Relaxed structures: Immm Rb2PtS2(011) on P-3m1 La2O3(01-11)

5 cells of Rb2PtS2(011) on 4 of La2O3(01-11), with [31-1] along [2-1-10]; the film is strained by +2.7% and −4.1% in the plane and +1.1% along its normal. The learned potential PET-MAD placed the film on the substrate, for up to three pairs of terminations. DFT then relaxed up to 6 Å on each side of the interface, with the rest of the substrate held and the rest of the film rigid, and the same atoms of each slab alone.

The interface (56 La, 84 O, 20 Pt, 40 Rb and 40 S atoms), relaxed in r2SCAN+rVV10:
240
Lattice="7.8482 0 0 3.9241 13.9259 0 0 0 56" pbc="T T F"
O 1.96 5.966 6.595
O 5.884 5.966 6.595
O 3.922 12.929 6.595
O 7.847 12.929 6.595
La 3.919 4.836 7.18
La 7.843 4.836 7.18
La 5.881 11.799 7.18
La 9.805 11.799 7.18
O 1.967 2.831 7.605
O 5.891 2.831 7.605
O 3.929 9.794 7.605
O 7.853 9.794 7.605
La 3.922 1.047 7.739
La 7.846 1.047 7.739
La 5.884 8.01 7.739
La 9.808 8.01 7.739
O 3.924 6.905 8.385
O 7.848 6.905 8.385
O 5.886 13.868 8.385
O 9.81 13.868 8.385
O 3.925 4.345 9.453
O 7.849 4.345 9.453
O 5.887 11.308 9.453
O 9.811 11.308 9.453
La 1.961 3.181 10.076
La 5.886 3.181 10.076
La 3.924 10.145 10.076
La 7.848 10.145 10.076
O 3.923 1.306 10.284
O 7.847 1.306 10.284
O 5.885 8.269 10.284
O 9.809 8.269 10.284
La 3.925 6.434 10.666
La 7.849 6.434 10.666
La 5.887 13.397 10.666
La 9.811 13.397 10.666
O 1.964 5.313 11.308
O 5.888 5.313 11.308
O 3.926 12.276 11.308
O 7.85 12.276 11.308
O 1.962 2.653 12.403
O 5.886 2.653 12.403
O 3.924 9.616 12.403
O 7.848 9.616 12.403
La 3.924 1.525 13.07
La 7.848 1.525 13.07
La 5.886 8.488 13.07
La 9.81 8.488 13.07
O 3.924 6.634 13.331
O 7.848 6.634 13.331
O 5.886 13.597 13.331
O 9.81 13.597 13.331
La 1.962 4.781 13.592
La 5.886 4.781 13.592
La 3.924 11.744 13.592
La 7.848 11.744 13.592
O 3.924 3.653 14.26
O 7.848 3.653 14.26
O 5.886 10.616 14.26
O 9.81 10.616 14.26
O 3.924 0.994 15.369
O 7.848 0.994 15.369
O 5.886 7.957 15.369
O 9.81 7.957 15.369
La 3.924 6.83 16.036
La 7.848 6.83 16.036
La 5.886 13.793 16.036
La 9.81 13.793 16.036
O 1.962 4.976 16.297
O 5.886 4.976 16.297
O 3.924 11.939 16.297
O 7.848 11.939 16.297
La 3.924 3.122 16.559
La 7.848 3.122 16.559
La 5.886 10.085 16.559
La 9.81 10.085 16.559
O 1.962 1.995 17.226
O 5.886 1.995 17.226
O 3.924 8.957 17.226
O 7.848 8.957 17.226
O 3.924 6.298 18.335
O 7.848 6.298 18.335
O 5.886 13.261 18.335
O 9.81 13.261 18.335
La 1.962 5.171 19.002
La 5.886 5.171 19.002
La 3.924 12.134 19.002
La 7.848 12.134 19.002
O 3.924 3.317 19.264
O 7.848 3.317 19.264
O 5.886 10.28 19.264
O 9.81 10.28 19.264
La 1.962 1.463 19.525
La 5.886 1.463 19.525
La 3.924 8.426 19.525
La 7.848 8.426 19.525
O 3.924 0.336 20.192
O 7.848 0.336 20.192
O 5.886 7.299 20.192
O 9.81 7.299 20.192
O 1.948 4.596 21.299
O 5.901 4.629 21.294
O 3.928 11.578 21.287
O 7.836 11.558 21.289
La 3.945 3.47 21.936
La 9.825 10.43 21.924
La 7.823 3.509 22.011
La 5.868 10.469 21.991
O 5.886 1.63 22.258
O 1.9 1.664 22.333
O 3.977 8.589 22.291
O 7.857 8.606 22.323
La 1.98 6.727 22.519
La 5.888 6.748 22.531
La 3.896 13.713 22.517
La 7.846 13.697 22.508
O 3.946 5.559 23.12
O 9.798 12.531 23.101
O 5.87 12.574 23.218
O 7.847 5.602 23.272
O 3.895 2.944 24.204
O 9.876 9.934 24.201
O 7.765 2.977 24.324
O 5.925 9.93 24.279
La 1.924 1.811 24.79
La 7.907 8.761 24.801
O 3.929 0.037 24.997
O 2.107 7.064 24.969
La 3.964 8.876 25.031
O 7.714 0.156 25.094
La 5.806 1.858 25.09
O 5.875 7.1 25.175
La 9.814 12.056 25.33
La 3.805 5.095 25.358
La 6.024 11.973 25.526
La 7.809 4.942 25.584
O 7.959 10.735 26.042
O 3.924 11.063 26.011
O 1.985 3.772 26.09
O 5.74 4.009 26.082
Rb 6.521 7.303 28.258
Rb 1.888 1.864 28.353
Rb 11.37 12.771 28.396
Rb 8.95 10.021 28.5
S 5.158 1.218 28.588
Rb 4.33 4.323 28.612
S 7.451 4.164 28.836
S 1.977 6.78 28.795
S 4.267 9.544 28.773
S 6.561 12.493 28.756
Pt 6.872 2.135 29.986
Pt 6.053 10.503 30.018
Pt 8.441 13.282 29.95
Pt 1.401 4.906 30.131
Pt 3.768 7.659 30.096
S 6.339 0.173 31.223
S 8.66 2.935 31.341
S 5.607 8.55 31.298
S 7.869 11.388 31.292
S 3.242 5.719 31.4
Rb 4.033 2.442 31.904
Rb 6.401 5.279 31.912
Rb 8.761 8.022 31.884
Rb 3.235 10.815 31.88
Rb 5.577 13.626 31.873
Rb 7.373 1.747 34.114
Rb 1.879 4.533 34.114
Rb 4.234 7.318 34.114
Rb 6.588 10.103 34.114
Rb 8.942 12.888 34.114
S 2.658 1.227 34.696
S 5.013 4.012 34.696
S 7.367 6.797 34.696
S 9.722 9.582 34.696
S 4.228 12.367 34.696
Pt 4.499 2.035 35.937
Pt 6.853 4.821 35.937
Pt 9.208 7.606 35.937
Pt 3.714 10.391 35.937
Pt 6.068 13.176 35.937
S 3.984 0.059 37.176
S 6.339 2.844 37.176
S 8.693 5.629 37.176
S 3.199 8.414 37.176
S 5.554 11.199 37.176
Rb 1.625 2.327 37.76
Rb 3.98 5.112 37.76
Rb 6.334 7.897 37.76
Rb 8.689 10.683 37.76
Rb 11.043 13.468 37.76
Rb 4.943 1.567 40.008
Rb 7.297 4.353 40.008
Rb 9.652 7.138 40.008
Rb 4.158 9.923 40.008
Rb 6.512 12.708 40.008
S 8.076 1.047 40.591
S 2.583 3.832 40.591
S 4.937 6.617 40.591
S 7.291 9.402 40.591
S 9.646 12.188 40.591
Pt 2.068 1.855 41.831
Pt 4.423 4.641 41.831
Pt 6.777 7.426 41.831
Pt 9.132 10.211 41.831
Pt 11.486 12.996 41.831
S 3.909 2.664 43.07
S 6.263 5.449 43.07
S 8.617 8.234 43.07
S 3.124 11.019 43.07
S 5.478 13.805 43.07
Rb 7.043 2.147 43.654
Rb 1.55 4.932 43.654
Rb 3.904 7.718 43.654
Rb 6.258 10.503 43.654
Rb 8.613 13.288 43.654
Rb 2.534 1.428 45.852
Rb 4.888 4.213 45.852
Rb 7.243 6.998 45.852
Rb 9.597 9.783 45.852
Rb 4.104 12.568 45.852
S 5.688 0.958 46.481
S 8.043 3.743 46.481
S 2.549 6.528 46.481
S 4.904 9.313 46.481
S 7.258 12.098 46.481
Pt 7.564 1.751 47.697
Pt 2.071 4.536 47.697
Pt 4.425 7.321 47.697
Pt 6.78 10.106 47.697
Pt 9.134 12.891 47.697
S 1.559 2.575 48.939
S 3.913 5.361 48.939
S 6.268 8.146 48.939
S 8.622 10.931 48.939
S 10.976 13.716 48.939
Rb 4.73 2.183 49.466
Rb 7.085 4.969 49.466
Rb 9.439 7.754 49.466
Rb 3.945 10.539 49.466
Rb 6.3 13.324 49.466

The strained slab of Immm Rb2PtS2(011) alone (20 Pt, 40 Rb and 40 S atoms), relaxed in r2SCAN+rVV10:
100
Lattice="7.8482 0 0 3.9241 13.9259 0 0 0 34.56" pbc="T T F"
Rb 1.826 1.718 6.737
Rb 4.181 4.505 6.741
Rb 6.535 7.291 6.737
Rb 8.89 10.076 6.74
Rb 11.244 12.86 6.741
S 4.99 1.317 7.205
S 7.345 4.103 7.204
S 9.698 6.888 7.205
S 4.206 9.673 7.205
S 6.56 12.459 7.204
Pt 6.83 2.139 8.456
Pt 9.184 4.924 8.456
Pt 3.69 7.709 8.456
Pt 6.046 10.495 8.456
Pt 8.399 13.279 8.456
S 6.339 0.159 9.69
S 0.846 2.943 9.689
S 3.2 5.729 9.691
S 5.555 8.513 9.689
S 7.91 11.299 9.691
Rb 4.013 2.466 10.307
Rb 6.368 5.248 10.307
Rb 8.722 8.034 10.308
Rb 3.229 10.82 10.307
Rb 5.584 13.605 10.308
Rb 7.356 1.748 12.515
Rb 1.862 4.533 12.515
Rb 4.216 7.318 12.515
Rb 6.571 10.104 12.515
Rb 8.925 12.889 12.515
S 2.641 1.227 13.098
S 4.996 4.013 13.098
S 7.35 6.798 13.098
S 9.704 9.583 13.098
S 4.211 12.368 13.098
Pt 4.482 2.036 14.338
Pt 6.836 4.821 14.338
Pt 9.191 7.606 14.338
Pt 3.697 10.392 14.338
Pt 6.051 13.177 14.338
S 3.967 0.059 15.578
S 6.322 2.844 15.578
S 8.676 5.63 15.578
S 3.182 8.415 15.578
S 5.537 11.2 15.578
Rb 1.608 2.328 16.161
Rb 3.963 5.113 16.161
Rb 6.317 7.898 16.161
Rb 8.672 10.683 16.161
Rb 11.026 13.468 16.161
Rb 4.926 1.568 18.41
Rb 7.28 4.353 18.41
Rb 9.634 7.138 18.41
Rb 4.141 9.924 18.41
Rb 6.495 12.709 18.41
S 8.059 1.048 18.992
S 2.566 3.833 18.992
S 4.92 6.618 18.992
S 7.274 9.403 18.992
S 9.629 12.188 18.992
Pt 2.052 1.856 20.233
Pt 4.406 4.641 20.233
Pt 6.76 7.426 20.233
Pt 9.115 10.212 20.233
Pt 11.469 12.997 20.233
S 3.892 2.664 21.472
S 6.246 5.45 21.472
S 8.601 8.235 21.472
S 3.107 11.02 21.472
S 5.461 13.805 21.472
Rb 7.026 2.148 22.056
Rb 1.533 4.933 22.056
Rb 3.887 7.718 22.056
Rb 6.242 10.503 22.056
Rb 8.596 13.288 22.056
Rb 2.517 1.428 24.253
Rb 4.871 4.213 24.253
Rb 7.226 6.999 24.253
Rb 9.58 9.784 24.253
Rb 4.086 12.569 24.253
S 5.671 0.958 24.882
S 8.026 3.743 24.882
S 2.532 6.529 24.882
S 4.887 9.314 24.882
S 7.241 12.099 24.882
Pt 7.548 1.751 26.099
Pt 2.054 4.537 26.099
Pt 4.408 7.322 26.099
Pt 6.763 10.107 26.099
Pt 9.117 12.892 26.099
S 1.542 2.576 27.341
S 3.896 5.361 27.341
S 6.251 8.146 27.341
S 8.605 10.931 27.341
S 10.959 13.717 27.341
Rb 4.713 2.184 27.867
Rb 7.068 4.969 27.867
Rb 9.422 7.755 27.867
Rb 3.928 10.54 27.867
Rb 6.283 13.325 27.867
